Relaxed crystal structures

Na3SbO4 (P2/c), relaxed in HSE06:
{"group": "P2/c", "cell": {"a": 5.796, "b": 6.592, "c": 5.423, "beta": 109.42}, "sites": [["Sb", "2e", 0, 0.1302, 0.25], ["Na", "2e", 0, 0.614, 0.25], ["Na", "2f", 0.5, 0.8752, 0.25], ["Na", "2f", 0.5, 0.3968, 0.25], ["O", "4g", 0.1937, 0.0954, -0.0009], ["O", "4g", 0.2267, 0.3305, 0.4566]]}

Na4SiO4 (Cmcm), relaxed in HSE06:
{"group": "Cmcm", "cell": {"a": 8.399, "b": 8.474, "c": 6.464}, "sites": [["Na", "8e", 0.1682, 0, 0], ["Na", "8g", 0.3457, 0.2048, 0.25], ["Si", "4c", 0, 0.3228, 0.25], ["O", "8f", 0, 0.209, 0.0409], ["O", "8g", 0.1645, 0.4272, 0.25]]}

Na2BeO2 (Ibam), relaxed in HSE06:
{"group": "Ibam", "cell": {"a": 5.069, "b": 9.076, "c": 4.427}, "sites": [["Na", "8j", 0.1462, 0.3483, 0], ["Be", "4a", 0, 0, 0.25], ["O", "8j", 0.1767, 0.0951, 0]]}

Na3BO3 (Pmmn), relaxed in HSE06:
{"group": "Pmmn", "origin": 2, "cell": {"a": 3.488, "b": 5.912, "c": 8.623}, "sites": [["Na", "2a", 0.25, 0.25, 0.953], ["Na", "4e", 0.25, 0.4845, 0.6353], ["B", "2a", 0.25, 0.25, 0.2581], ["O", "2a", 0.25, 0.25, 0.4232], ["O", "4e", 0.25, 0.4564, 0.1855]]}

Na4BeO3 (Imm2), relaxed in HSE06:
{"group": "Imm2", "cell": {"a": 3.422, "b": 10.925, "c": 5.263}, "sites": [["Be", "2a", 0, 0, 0], ["O", "2b", 0, 0.5, 0.7045], ["O", "4d", 0, 0.1315, 0.8479], ["Na", "4d", 0, 0.3108, 0.5881], ["Na", "4d", 0, 0.3917, 0.0788]]}
